Relaxed structures from a DFT study of interstitial C at the coincidence interface of Si-terminated CoSi2(111) with two sheets of graphene

They can include metastable forms and reference structures, such as a clean host or a free molecule. Learned potentials proposed many of the starting structures, and made any amorphous part.

A periodic cell (C85Co36Si72), relaxed in r2SCAN+rVV10 with the first 69 atoms held:
193
Lattice="5.6295 9.7506 0 -11.259 0 0 0 0 20.6422" pbc="T T T"
C -9.938 0.454 15.361
C -2.432 0.453 15.366
C -4.844 0.918 15.366
C -1.091 0.918 15.361
C -7.257 1.382 15.364
C -3.504 1.382 15.369
C -9.669 1.847 15.358
C -5.916 1.847 15.364
C -8.33 2.31 15.364
C -0.823 2.311 15.358
C -3.235 2.775 15.366
C 0.517 2.775 15.361
C -5.648 3.239 15.358
C -1.894 3.239 15.364
C -8.061 3.704 15.366
C -4.308 3.704 15.361
C -6.72 4.168 15.361
C 0.786 4.169 15.366
C -1.627 4.632 15.364
C 2.126 4.632 15.369
C -4.04 5.097 15.358
C -0.287 5.098 15.364
C -6.452 5.561 15.358
C -2.7 5.56 15.364
C -5.112 6.025 15.361
C 2.394 6.025 15.366
C -0.019 6.489 15.358
C 3.735 6.489 15.364
C -2.432 6.954 15.366
C 1.321 6.954 15.361
C -4.844 7.419 15.366
C -1.091 7.419 15.361
C -3.504 7.883 15.369
C 4.002 7.883 15.364
C -5.916 8.348 15.364
C 1.59 8.347 15.358
C -0.823 8.812 15.358
C 2.929 8.811 15.364
C -3.236 9.276 15.366
C 0.517 9.275 15.361
C -1.895 9.74 15.364
C 5.611 9.74 15.358
Si -9.134 0.296 18.769
Si -5.378 0.299 18.769
Si -1.629 0.3 18.769
Si -3.504 3.547 18.769
Si 0.252 3.55 18.769
Si -7.258 3.551 18.769
Si -5.378 6.8 18.769
Si -1.629 6.801 18.769
Si 2.125 6.797 18.769
Co -9.133 2.464 19.424
Co -5.382 2.466 19.424
Co -1.626 2.467 19.424
Co -7.255 5.717 19.424
Co -3.503 5.714 19.424
Co 0.248 5.716 19.424
Co -5.382 8.966 19.424
Co -1.626 8.968 19.424
Co 2.126 8.964 19.424
Si -7.257 1.382 20.189
Si -3.504 1.382 20.186
Si 0.249 1.382 20.189
Si -5.38 4.632 20.189
Si -1.627 4.632 20.189
Si 2.126 4.632 20.186
Si -3.504 7.883 20.186
Si 0.249 7.883 20.189
Si 4.002 7.883 20.189
Si -9.13 2.465 1.067
Si -5.382 2.463 1.066
Si -1.629 2.464 1.069
Si -7.259 5.714 1.066
Si -3.502 5.712 1.066
Si 0.25 5.717 1.067
Si -5.382 8.968 1.066
Si -1.624 8.967 1.061
Si 2.122 8.965 1.066
Co -7.253 1.381 1.84
Co -3.509 1.379 1.845
Co 0.25 1.385 1.847
Co -5.381 4.633 1.841
Co -1.624 4.63 1.847
Co 2.127 4.633 1.847
Co -3.503 7.882 1.837
Co 0.25 7.885 1.839
Co 4.002 7.882 1.841
Si -9.132 0.299 2.565
Si -5.383 0.296 2.607
Si -1.629 0.298 2.571
Si -7.255 3.547 2.582
Si -3.505 3.548 2.572
Si 0.253 3.55 2.601
Si -5.38 6.798 2.571
Si -1.626 6.799 2.567
Si 2.125 6.801 2.582
Si -7.27 1.378 4.13
Si -3.53 1.362 4.147
Si 0.232 1.395 4.147
Si -5.387 4.619 4.138
Si -1.621 4.603 4.147
Si 2.123 4.625 4.147
Si -3.509 7.873 4.135
Si 0.244 7.866 4.13
Si 3.992 7.875 4.137
Co -9.158 0.308 4.859
Co -5.408 0.278 4.917
Co -1.64 0.294 4.869
Co -7.262 3.536 4.885
Co -3.51 3.531 4.87
Co 0.263 3.552 4.919
Co -5.389 6.789 4.87
Co -1.626 6.764 4.862
Co 2.117 6.792 4.885
Si -5.386 2.458 5.648
Si -7.266 5.705 5.649
Si -3.513 5.695 5.643
Si -1.659 8.943 5.585
Si -5.397 8.96 5.643
Si 2.122 8.956 5.644
Si -9.124 2.457 5.688
Si -1.626 2.461 5.654
Si 0.253 5.72 5.691
Si -9.187 0.295 7.143
Si -1.649 6.743 7.146
Si -5.359 0.303 7.194
Si -1.631 0.308 7.168
Si -3.492 3.529 7.17
Si -7.244 3.559 7.17
Si 0.302 3.574 7.225
Si -5.408 6.775 7.159
Si 2.149 6.794 7.17
Co -5.375 2.459 7.926
Co -1.585 2.482 7.935
Co -7.264 5.703 7.943
Co -3.51 5.675 7.938
Co -1.809 8.853 7.85
Co -5.41 8.969 7.938
Co 2.132 8.962 7.918
Co -9.064 2.412 8.005
Co 0.247 5.792 8.01
Si -3.631 7.801 8.548
Si -3.453 1.404 8.565
Si 0.253 1.373 8.597
Si -5.385 4.621 8.588
Si -1.628 4.629 8.606
Si 2.126 4.624 8.621
Si 3.996 7.873 8.592
Si -7.167 1.368 8.796
Si 0.29 7.963 8.792
C -0.803 9.435 9.19
C -2.558 0.429 12.019
C -8.724 0.893 12.046
C 0.123 1.358 12.019
C -9.795 1.822 12.031
C -2.29 1.823 12.017
C -4.703 2.286 12.039
C -0.95 2.286 12.017
C -7.115 2.751 12.046
C -3.363 2.75 12.019
C -5.775 3.215 12.04
C 1.732 3.214 12.028
C -8.187 3.679 12.032
C -0.681 3.678 12.016
C -3.095 4.143 12.013
C 0.659 4.143 12.023
C -5.507 4.608 12.024
C -1.754 4.608 12.013
C -7.919 5.073 12.023
C -4.166 5.072 12.019
C -6.58 5.537 12.021
C 0.926 5.536 12.032
C -1.486 6.001 12.033
C 2.267 6.001 12.025
C -3.898 6.465 12.02
C -0.146 6.464 12.049
C -6.311 6.929 12.011
C -2.558 6.929 12.035
C -4.971 7.393 12.015
C 2.534 7.394 12.023
C 3.875 7.858 12.008
C 1.463 8.322 12.047
C -4.703 8.786 12.021
C -3.363 9.251 12.04
C 4.144 9.252 12.01
C 1.731 9.716 12.042
C 5.484 9.715 12.016
C -6.311 0.429 12.088
C -4.971 0.893 12.062
C -7.383 1.357 12.065
C 0.122 7.857 12.068
C -2.29 8.323 12.056
C -0.951 8.787 12.085

A periodic cell (C85Co36Si72), relaxed in r2SCAN+rVV10 with the first 69 atoms held:
193
Lattice="5.6295 9.7506 0 -11.259 0 0 0 0 20.6422" pbc="T T T"
C -9.938 0.454 15.361
C -2.432 0.453 15.366
C -4.844 0.918 15.366
C -1.091 0.918 15.361
C -7.257 1.382 15.364
C -3.504 1.382 15.369
C -9.669 1.847 15.358
C -5.916 1.847 15.364
C -8.33 2.31 15.364
C -0.823 2.311 15.358
C -3.235 2.775 15.366
C 0.517 2.775 15.361
C -5.648 3.239 15.358
C -1.894 3.239 15.364
C -8.061 3.704 15.366
C -4.308 3.704 15.361
C -6.72 4.168 15.361
C 0.786 4.169 15.366
C -1.627 4.632 15.364
C 2.126 4.632 15.369
C -4.04 5.097 15.358
C -0.287 5.098 15.364
C -6.452 5.561 15.358
C -2.7 5.56 15.364
C -5.112 6.025 15.361
C 2.394 6.025 15.366
C -0.019 6.489 15.358
C 3.735 6.489 15.364
C -2.432 6.954 15.366
C 1.321 6.954 15.361
C -4.844 7.419 15.366
C -1.091 7.419 15.361
C -3.504 7.883 15.369
C 4.002 7.883 15.364
C -5.916 8.348 15.364
C 1.59 8.347 15.358
C -0.823 8.812 15.358
C 2.929 8.811 15.364
C -3.236 9.276 15.366
C 0.517 9.275 15.361
C -1.895 9.74 15.364
C 5.611 9.74 15.358
Si -9.134 0.296 18.769
Si -5.378 0.299 18.769
Si -1.629 0.3 18.769
Si -3.504 3.547 18.769
Si 0.252 3.55 18.769
Si -7.258 3.551 18.769
Si -5.378 6.8 18.769
Si -1.629 6.801 18.769
Si 2.125 6.797 18.769
Co -9.133 2.464 19.424
Co -5.382 2.466 19.424
Co -1.626 2.467 19.424
Co -7.255 5.717 19.424
Co -3.503 5.714 19.424
Co 0.248 5.716 19.424
Co -5.382 8.966 19.424
Co -1.626 8.968 19.424
Co 2.126 8.964 19.424
Si -7.257 1.382 20.189
Si -3.504 1.382 20.186
Si 0.249 1.382 20.189
Si -5.38 4.632 20.189
Si -1.627 4.632 20.189
Si 2.126 4.632 20.186
Si -3.504 7.883 20.186
Si 0.249 7.883 20.189
Si 4.002 7.883 20.189
Si -9.135 2.461 1.066
Si -5.383 2.462 1.069
Si -1.624 2.463 1.067
Si -7.255 5.711 1.066
Si -3.503 5.715 1.066
Si 0.246 5.712 1.066
Si -5.378 8.965 1.061
Si -1.631 8.964 1.066
Si 2.124 8.966 1.066
Co -7.262 1.377 1.846
Co -3.504 1.383 1.844
Co 0.252 1.378 1.839
Co -5.377 4.627 1.847
Co -1.627 4.631 1.849
Co 2.125 4.63 1.839
Co -3.503 7.883 1.837
Co 0.249 7.879 1.841
Co 4.003 7.88 1.84
Si -9.137 0.294 2.605
Si -5.382 0.295 2.571
Si -1.626 0.297 2.565
Si -7.259 3.546 2.571
Si -3.501 3.547 2.601
Si 0.252 3.545 2.582
Si -5.378 6.797 2.567
Si -1.628 6.799 2.583
Si 2.125 6.795 2.571
Si -7.282 1.357 4.148
Si -3.522 1.388 4.145
Si 0.236 1.373 4.13
Si -5.373 4.597 4.148
Si -1.631 4.62 4.149
Si 2.119 4.614 4.136
Si -3.51 7.861 4.128
Si 0.239 7.87 4.138
Si 3.997 7.868 4.136
Co -9.16 0.273 4.914
Co -5.394 0.288 4.87
Co -1.653 0.302 4.859
Co -7.263 3.526 4.87
Co -3.489 3.542 4.92
Co 0.243 3.531 4.884
Co -5.379 6.759 4.861
Co -1.637 6.787 4.886
Co 2.117 6.784 4.87
Si -9.14 2.454 5.645
Si -7.265 5.69 5.643
Si 0.24 5.699 5.649
Si -5.411 8.938 5.585
Si -1.633 8.95 5.645
Si 2.108 8.955 5.643
Si -1.617 2.45 5.691
Si -5.379 2.455 5.656
Si -3.501 5.711 5.689
Si -1.681 0.286 7.143
Si -5.4 6.737 7.146
Si -9.118 0.297 7.19
Si -5.388 0.3 7.169
Si -7.247 3.523 7.17
Si -3.448 3.559 7.227
Si 0.26 3.554 7.169
Si -1.607 6.786 7.172
Si 2.098 6.769 7.159
Co -9.131 2.453 7.921
Co -5.34 2.473 7.938
Co -7.262 5.67 7.938
Co 0.241 5.697 7.942
Co -5.562 8.848 7.853
Co -1.628 8.956 7.921
Co 2.094 8.961 7.937
Co -1.549 2.398 8.012
Co -3.507 5.775 8.005
Si -7.213 1.397 8.572
Si -3.499 1.365 8.598
Si -5.382 4.621 8.599
Si -1.628 4.613 8.628
Si 2.121 4.614 8.585
Si 3.874 7.795 8.556
Si 0.24 7.867 8.585
Si 0.356 1.348 8.805
Si -3.471 7.941 8.775
C -4.569 9.401 9.211
C -6.224 0.438 12.024
C -2.471 0.439 12.028
C -4.884 0.903 12.017
C -7.297 1.367 12.026
C -2.203 1.832 12.033
C -4.616 2.296 12.017
C -0.864 2.296 12.046
C -7.028 2.761 12.017
C -3.276 2.76 12.02
C -5.688 3.224 12.017
C 1.819 3.224 12.03
C -8.1 3.689 12.018
C -0.594 3.688 12.029
C -3.008 4.153 12.021
C 0.746 4.153 12.024
C -5.42 4.617 12.02
C -1.667 4.618 12.02
C -7.833 5.082 12.014
C -4.079 5.082 12.028
C -6.493 5.546 12.02
C 1.013 5.546 12.017
C -1.399 6.011 12.026
C 2.354 6.01 12.012
C -3.811 6.474 12.043
C -0.059 6.474 12.024
C -6.224 6.938 12.029
C -2.471 6.939 12.043
C 2.621 7.403 12.013
C 0.21 7.868 12.024
C 3.962 7.868 12.022
C 1.55 8.332 12.019
C -0.863 8.797 12.035
C 4.231 9.261 12.038
C 1.818 9.725 12.019
C -8.637 0.903 12.055
C 0.209 1.368 12.062
C -9.708 1.832 12.054
C -4.884 7.403 12.053
C -2.203 8.333 12.054
C -4.616 8.796 12.079
C -3.275 9.261 12.076
C 5.57 9.724 12.069

A periodic cell (C85Co36Si72), relaxed in r2SCAN+rVV10 with the first 69 atoms held:
193
Lattice="5.6295 9.7506 0 -11.259 0 0 0 0 20.6422" pbc="T T T"
C -9.938 0.454 15.361
C -2.432 0.453 15.366
C -4.844 0.918 15.366
C -1.091 0.918 15.361
C -7.257 1.382 15.364
C -3.504 1.382 15.369
C -9.669 1.847 15.358
C -5.916 1.847 15.364
C -8.33 2.31 15.364
C -0.823 2.311 15.358
C -3.235 2.775 15.366
C 0.517 2.775 15.361
C -5.648 3.239 15.358
C -1.894 3.239 15.364
C -8.061 3.704 15.366
C -4.308 3.704 15.361
C -6.72 4.168 15.361
C 0.786 4.169 15.366
C -1.627 4.632 15.364
C 2.126 4.632 15.369
C -4.04 5.097 15.358
C -0.287 5.098 15.364
C -6.452 5.561 15.358
C -2.7 5.56 15.364
C -5.112 6.025 15.361
C 2.394 6.025 15.366
C -0.019 6.489 15.358
C 3.735 6.489 15.364
C -2.432 6.954 15.366
C 1.321 6.954 15.361
C -4.844 7.419 15.366
C -1.091 7.419 15.361
C -3.504 7.883 15.369
C 4.002 7.883 15.364
C -5.916 8.348 15.364
C 1.59 8.347 15.358
C -0.823 8.812 15.358
C 2.929 8.811 15.364
C -3.236 9.276 15.366
C 0.517 9.275 15.361
C -1.895 9.74 15.364
C 5.611 9.74 15.358
Si -9.134 0.296 18.769
Si -5.378 0.299 18.769
Si -1.629 0.3 18.769
Si -3.504 3.547 18.769
Si 0.252 3.55 18.769
Si -7.258 3.551 18.769
Si -5.378 6.8 18.769
Si -1.629 6.801 18.769
Si 2.125 6.797 18.769
Co -9.133 2.464 19.424
Co -5.382 2.466 19.424
Co -1.626 2.467 19.424
Co -7.255 5.717 19.424
Co -3.503 5.714 19.424
Co 0.248 5.716 19.424
Co -5.382 8.966 19.424
Co -1.626 8.968 19.424
Co 2.126 8.964 19.424
Si -7.257 1.382 20.189
Si -3.504 1.382 20.186
Si 0.249 1.382 20.189
Si -5.38 4.632 20.189
Si -1.627 4.632 20.189
Si 2.126 4.632 20.186
Si -3.504 7.883 20.186
Si 0.249 7.883 20.189
Si 4.002 7.883 20.189
Si -9.134 2.465 1.069
Si -5.386 2.465 1.066
Si -1.621 2.469 1.068
Si -7.264 5.711 1.068
Si -3.502 5.72 1.069
Si 0.249 5.715 1.069
Si -5.376 8.963 1.069
Si -1.627 8.966 1.071
Si 2.122 8.961 1.066
Co -7.259 1.385 1.85
Co -3.505 1.382 1.828
Co 0.254 1.38 1.842
Co -5.385 4.631 1.841
Co -1.626 4.636 1.843
Co 2.122 4.629 1.84
Co 0.251 7.879 1.85
Co 3.999 7.878 1.841
Co -3.497 7.886 1.855
Si -9.131 0.302 2.606
Si -5.381 0.298 2.572
Si -1.629 0.298 2.558
Si -3.504 3.548 2.558
Si 0.248 3.547 2.598
Si -7.262 3.551 2.599
Si -5.379 6.8 2.564
Si -1.623 6.798 2.605
Si 2.125 6.793 2.599
Si -3.52 1.37 4.121
Si 0.243 1.377 4.139
Si -5.405 4.636 4.141
Si -1.632 4.625 4.138
Si 2.111 4.622 4.132
Si 3.995 7.856 4.14
Si -7.263 1.391 4.152
Si -3.47 7.9 4.162
Si 0.255 7.87 4.151
Co -1.641 0.272 4.848
Co -3.531 3.546 4.848
Co -9.131 0.329 4.925
Co -5.389 0.292 4.868
Co 0.238 3.539 4.904
Co -7.285 3.555 4.912
Co -5.358 6.81 4.855
Co -1.597 6.78 4.924
Co 2.119 6.769 4.91
Si -1.688 2.428 5.592
Si -5.397 2.458 5.646
Si -3.495 5.704 5.644
Si -5.383 8.975 5.646
Si 2.112 8.953 5.646
Si -9.144 2.484 5.716
Si -7.23 5.73 5.651
Si 0.263 5.693 5.715
Si -1.625 8.964 5.666
Si -1.656 0.271 7.135
Si -3.539 3.532 7.136
Si 0.101 3.462 7.114
Si -5.298 6.844 7.14
Si -5.383 0.295 7.167
Si -9.126 0.372 7.231
Si -7.248 3.585 7.192
Si -1.556 6.761 7.231
Si 2.163 6.788 7.188
Co -1.707 2.415 7.879
Co -5.418 2.468 7.939
Co -3.464 5.725 7.931
Co -7.106 5.801 7.932
Co 2.11 8.93 7.938
Co -5.349 8.99 7.934
Co -1.623 8.963 7.94
Co -9.201 2.585 8.096
Co 0.326 5.59 8.096
Si 0.135 1.347 8.608
Si -7.273 1.378 8.591
Si -3.55 1.354 8.58
Si -1.711 4.548 8.612
Si -5.295 4.627 8.561
Si -3.487 7.889 8.592
Si 0.242 7.865 8.587
Si 4.04 7.958 8.569
C 1.079 4.019 8.662
Si 2.579 4.913 8.946
C -6.236 0.4 12.008
C -2.483 0.402 12.006
C -8.65 0.865 12.009
C -4.896 0.865 12.007
C -7.309 1.329 12.008
C 0.197 1.329 12.015
C -9.721 1.794 12.019
C -2.215 1.795 12.008
C -4.629 2.258 12.009
C -0.876 2.259 12.014
C -7.039 2.722 12.018
C -3.288 2.723 12.006
C -5.7 3.186 12.018
C 1.806 3.186 12.03
C -8.113 3.65 12.03
C -0.607 3.65 12.014
C -3.021 4.116 12.004
C 0.733 4.115 12.027
C -5.432 4.58 12.016
C -1.679 4.58 12.003
C -7.844 5.045 12.031
C -4.091 5.044 12.009
C -6.504 5.509 12.023
C 0.999 5.508 12.028
C -1.411 5.974 12.007
C 2.34 5.974 12.025
C -3.824 6.437 12.004
C -0.072 6.437 12.018
C -6.236 6.901 12.006
C -2.483 6.902 12.004
C -4.896 7.366 12.003
C 2.609 7.367 12.013
C 0.197 7.831 12.016
C 3.95 7.831 12.002
C -2.215 8.295 12.007
C 1.537 8.295 12.015
C -4.629 8.759 12.005
C -0.876 8.759 12.012
C -3.288 9.223 12.005
C 4.219 9.224 12.004
C 1.806 9.688 12.008
C 5.559 9.687 12.011

A periodic cell (C85Co36Si72), relaxed in r2SCAN+rVV10 with the first 69 atoms held:
193
Lattice="5.6295 9.7506 0 -11.259 0 0 0 0 20.6422" pbc="T T T"
C -9.938 0.454 15.361
C -2.432 0.453 15.366
C -4.844 0.918 15.366
C -1.091 0.918 15.361
C -7.257 1.382 15.364
C -3.504 1.382 15.369
C -9.669 1.847 15.358
C -5.916 1.847 15.364
C -8.33 2.31 15.364
C -0.823 2.311 15.358
C -3.235 2.775 15.366
C 0.517 2.775 15.361
C -5.648 3.239 15.358
C -1.894 3.239 15.364
C -8.061 3.704 15.366
C -4.308 3.704 15.361
C -6.72 4.168 15.361
C 0.786 4.169 15.366
C -1.627 4.632 15.364
C 2.126 4.632 15.369
C -4.04 5.097 15.358
C -0.287 5.098 15.364
C -6.452 5.561 15.358
C -2.7 5.56 15.364
C -5.112 6.025 15.361
C 2.394 6.025 15.366
C -0.019 6.489 15.358
C 3.735 6.489 15.364
C -2.432 6.954 15.366
C 1.321 6.954 15.361
C -4.844 7.419 15.366
C -1.091 7.419 15.361
C -3.504 7.883 15.369
C 4.002 7.883 15.364
C -5.916 8.348 15.364
C 1.59 8.347 15.358
C -0.823 8.812 15.358
C 2.929 8.811 15.364
C -3.236 9.276 15.366
C 0.517 9.275 15.361
C -1.895 9.74 15.364
C 5.611 9.74 15.358
Si -9.134 0.296 18.769
Si -5.378 0.299 18.769
Si -1.629 0.3 18.769
Si -3.504 3.547 18.769
Si 0.252 3.55 18.769
Si -7.258 3.551 18.769
Si -5.378 6.8 18.769
Si -1.629 6.801 18.769
Si 2.125 6.797 18.769
Co -9.133 2.464 19.424
Co -5.382 2.466 19.424
Co -1.626 2.467 19.424
Co -7.255 5.717 19.424
Co -3.503 5.714 19.424
Co 0.248 5.716 19.424
Co -5.382 8.966 19.424
Co -1.626 8.968 19.424
Co 2.126 8.964 19.424
Si -7.257 1.382 20.189
Si -3.504 1.382 20.186
Si 0.249 1.382 20.189
Si -5.38 4.632 20.189
Si -1.627 4.632 20.189
Si 2.126 4.632 20.186
Si -3.504 7.883 20.186
Si 0.249 7.883 20.189
Si 4.002 7.883 20.189
Si -9.133 2.461 1.07
Si -5.378 2.462 1.072
Si -1.622 2.462 1.069
Si -7.253 5.714 1.067
Si -3.503 5.714 1.068
Si 0.251 5.716 1.065
Si -5.378 8.964 1.069
Si -1.625 8.97 1.069
Si 2.129 8.969 1.068
Co -3.495 1.381 1.85
Co 0.252 1.375 1.846
Co -5.378 4.63 1.847
Co -1.625 4.632 1.843
Co 2.13 4.632 1.841
Co -3.498 7.882 1.833
Co 0.252 7.885 1.839
Co 4.003 7.881 1.835
Co -7.26 1.381 1.852
Si -9.132 0.294 2.605
Si -5.377 0.301 2.579
Si -1.623 0.294 2.606
Si -7.254 3.547 2.592
Si -3.5 3.547 2.592
Si 0.253 3.544 2.575
Si -5.377 6.798 2.582
Si -1.623 6.799 2.573
Si 2.128 6.798 2.574
Si 0.251 1.37 4.139
Si -5.378 4.628 4.142
Si -1.619 4.617 4.139
Si 2.123 4.617 4.139
Si -3.493 7.881 4.12
Si 0.252 7.882 4.138
Si 3.996 7.88 4.122
Si -7.272 1.374 4.159
Si -3.483 1.374 4.158
Co -9.154 0.276 4.924
Co -5.377 0.301 4.874
Co -1.601 0.275 4.925
Co -7.258 3.542 4.901
Co -3.496 3.541 4.901
Co 0.252 3.529 4.876
Co -5.378 6.823 4.882
Co -1.627 6.796 4.873
Co 2.131 6.796 4.874
Si -3.464 5.699 5.649
Si 0.252 5.702 5.628
Si -1.615 8.962 5.644
Si 2.12 8.962 5.647
Si -9.136 2.449 5.675
Si -1.619 2.449 5.675
Si -5.377 2.464 5.681
Si -7.291 5.699 5.65
Si -5.376 8.957 5.691
Si -5.375 6.553 7.009
Si -9.181 0.252 7.214
Si -5.373 0.305 7.179
Si -1.568 0.252 7.213
Si 0.254 3.544 7.163
Si -7.271 3.554 7.206
Si -3.477 3.554 7.205
Si -1.616 6.783 7.159
Si 2.128 6.784 7.162
C -5.373 9.22 7.806
Co 0.255 5.707 7.901
Co -1.646 8.997 7.934
Co 2.16 8.996 7.938
Co -9.147 2.414 7.961
Co -1.603 2.412 7.961
Co -5.374 2.482 7.983
Co -7.229 5.731 7.991
Co -3.519 5.73 7.987
Si 0.255 7.886 8.537
Si 0.255 1.344 8.606
Si -7.225 1.404 8.591
Si -3.525 1.405 8.584
Si -1.62 4.62 8.585
Si 2.13 4.622 8.58
Si -5.374 4.622 8.658
Si -3.199 7.805 8.804
Si 3.72 7.806 8.807
Co -5.367 7.52 8.87
C -6.307 0.419 12.013
C -2.555 0.42 12.023
C -8.721 0.885 12.016
C -4.967 0.884 12.016
C -7.38 1.349 12.009
C 0.126 1.349 12.026
C -9.792 1.813 12.023
C -2.286 1.813 12.019
C -4.7 2.277 12.018
C -0.946 2.277 12.024
C -7.111 2.742 12.017
C -3.359 2.741 12.016
C -5.771 3.205 12.023
C 1.735 3.205 12.019
C -8.184 3.67 12.02
C -0.677 3.669 12.016
C -3.091 4.134 12.015
C 0.662 4.134 12.016
C -5.503 4.598 12.026
C -1.75 4.598 12.011
C -7.916 5.063 12.026
C -4.162 5.062 12.023
C -6.577 5.526 12.032
C 0.93 5.527 12.018
C -1.481 5.991 12.015
C 2.27 5.991 12.023
C -3.894 6.454 12.022
C -0.142 6.455 12.02
C -6.309 6.918 12.024
C -2.554 6.919 12.018
C -4.967 7.383 12.009
C 2.537 7.385 12.026
C 0.126 7.849 12.022
C 3.878 7.849 12.029
C -2.286 8.314 12.019
C 1.466 8.314 12.026
C -4.7 8.779 12.013
C -0.946 8.778 12.021
C -3.359 9.243 12.017
C 4.147 9.243 12.027
C 1.734 9.706 12.021
C 5.487 9.707 12.024

A slab (C85Co36Si72), relaxed in r2SCAN+rVV10 with the first 69 atoms held:
193
Lattice="5.6295 9.7506 0 -11.259 0 0 0 0 30.24" pbc="T T F"
C -9.938 0.454 9.83
C -2.432 0.453 9.834
C -4.844 0.918 9.834
C -1.091 0.918 9.83
C -7.257 1.382 9.833
C -3.504 1.382 9.837
C -9.669 1.847 9.827
C -5.916 1.847 9.832
C -8.33 2.31 9.832
C -0.823 2.311 9.827
C -3.235 2.775 9.834
C 0.517 2.775 9.83
C -5.648 3.239 9.827
C -1.894 3.239 9.832
C -8.061 3.704 9.834
C -4.308 3.704 9.83
C -6.72 4.168 9.83
C 0.786 4.169 9.834
C -1.627 4.632 9.833
C 2.126 4.632 9.837
C -4.04 5.097 9.827
C -0.287 5.098 9.832
C -6.452 5.561 9.827
C -2.7 5.56 9.832
C -5.112 6.025 9.83
C 2.394 6.025 9.834
C -0.019 6.489 9.827
C 3.735 6.489 9.832
C -2.432 6.954 9.834
C 1.321 6.954 9.83
C -4.844 7.419 9.834
C -1.091 7.419 9.83
C -3.504 7.883 9.837
C 4.002 7.883 9.833
C -5.916 8.348 9.832
C 1.59 8.347 9.827
C -0.823 8.812 9.827
C 2.929 8.811 9.832
C -3.236 9.276 9.834
C 0.517 9.275 9.83
C -1.895 9.74 9.832
C 5.611 9.74 9.827
Si -9.134 0.296 13.237
Si -5.378 0.299 13.237
Si -1.629 0.3 13.237
Si -3.504 3.547 13.237
Si 0.252 3.55 13.237
Si -7.258 3.551 13.237
Si -5.378 6.8 13.237
Si -1.629 6.801 13.237
Si 2.125 6.797 13.237
Co -9.133 2.464 13.892
Co -5.382 2.466 13.892
Co -1.626 2.467 13.892
Co -7.255 5.717 13.892
Co -3.503 5.714 13.892
Co 0.248 5.716 13.892
Co -5.382 8.966 13.892
Co -1.626 8.968 13.892
Co 2.126 8.964 13.892
Si -7.257 1.382 14.658
Si -3.504 1.382 14.655
Si 0.249 1.382 14.657
Si -5.38 4.632 14.657
Si -1.627 4.632 14.658
Si 2.126 4.632 14.655
Si -3.504 7.883 14.655
Si 0.249 7.883 14.657
Si 4.002 7.883 14.658
C -6.149 0.452 6.46
C -2.396 0.452 6.461
C -8.562 0.917 6.46
C -4.809 0.917 6.461
C -7.221 1.381 6.461
C 0.285 1.381 6.46
C -9.634 1.845 6.46
C -2.128 1.845 6.46
C -4.54 2.31 6.46
C -0.788 2.31 6.46
C -6.953 2.774 6.46
C -3.2 2.774 6.461
C -9.366 3.238 6.46
C -5.613 3.238 6.46
C -8.025 3.703 6.461
C -0.519 3.703 6.46
C -2.932 4.167 6.46
C 0.821 4.167 6.461
C -5.345 4.631 6.46
C -1.592 4.631 6.461
C -7.757 5.096 6.46
C -4.004 5.095 6.46
C -6.417 5.56 6.46
C 1.089 5.56 6.46
C -1.324 6.024 6.46
C 2.429 6.024 6.461
C -3.736 6.488 6.46
C 0.017 6.488 6.46
C -6.149 6.953 6.46
C -2.396 6.953 6.46
C -4.809 7.417 6.461
C 2.697 7.417 6.46
C 0.285 7.881 6.46
C 4.038 7.881 6.461
C -2.128 8.346 6.46
C 1.625 8.346 6.46
C -4.54 8.81 6.46
C -0.788 8.81 6.46
C -3.2 9.274 6.461
C 4.306 9.274 6.46
C -5.613 9.739 6.46
C 1.893 9.739 6.46
Si -9.135 2.463 16.18
Si -5.387 2.461 16.179
Si -1.628 2.465 16.181
Si -7.259 5.712 16.177
Si -3.501 5.712 16.179
Si 0.247 5.715 16.181
Si -5.379 8.968 16.179
Si -1.63 8.968 16.178
Si 2.121 8.966 16.177
Co -3.502 7.881 16.949
Co 4 7.882 16.943
Co -7.263 1.379 16.951
Co -3.51 1.38 16.955
Co 0.249 1.382 16.957
Co -5.382 4.629 16.951
Co -1.625 4.629 16.963
Co 2.125 4.629 16.955
Co 0.246 7.887 16.959
Si -9.135 0.296 17.71
Si -5.387 0.302 17.709
Si -1.63 0.297 17.684
Si -7.258 3.544 17.708
Si -3.505 3.547 17.691
Si 0.252 3.545 17.708
Si -5.383 6.799 17.672
Si -1.627 6.797 17.698
Si 2.124 6.798 17.681
Si -7.276 1.373 19.241
Si -3.509 7.869 19.247
Si 3.987 7.874 19.236
Si -3.528 1.38 19.257
Si 0.243 1.361 19.256
Si -5.39 4.611 19.25
Si -1.615 4.618 19.268
Si 2.124 4.624 19.254
Si 0.234 7.894 19.262
Co -9.139 0.275 20.022
Co -5.411 0.315 20.022
Co -1.656 0.288 19.982
Co -7.267 3.528 20.012
Co -3.506 3.541 19.992
Co 0.269 3.521 20.021
Co -5.392 6.782 19.965
Co -1.63 6.796 20.006
Co 2.109 6.801 19.976
Si -7.274 5.719 20.742
Si -5.431 8.936 20.729
Si -9.125 2.439 20.8
Si -1.627 2.449 20.764
Si -5.382 2.473 20.805
Si -3.513 5.711 20.758
Si 0.253 5.699 20.764
Si -1.632 8.952 20.788
Si 2.094 8.965 20.773
Si -9.25 0.235 22.254
Si -1.661 0.278 22.279
Si -5.403 0.359 22.311
Si 0.322 3.492 22.328
Si -7.218 3.588 22.27
Si -3.453 3.568 22.279
Si -5.394 6.795 22.252
Si -1.617 6.791 22.298
Si 2.11 6.808 22.27
Co -1.597 2.464 23.049
Co -7.275 5.734 23.025
Co -3.488 5.718 23.047
Co 0.265 5.669 23.04
Co -5.426 8.934 23.028
Co -5.289 2.554 23.108
Co -1.666 8.968 23.116
Co 2.059 8.981 23.067
Co -9.025 2.358 23.162
C -7.958 0.821 23.524
Si 0.203 1.334 23.708
Si -3.453 1.392 23.689
Si -1.611 4.631 23.707
Si 2.148 4.617 23.689
Si -5.38 4.736 23.695
Si -3.582 7.829 23.724
Si 0.222 7.821 23.672
Si 3.954 7.887 23.702
Si -7.061 2.152 24.361
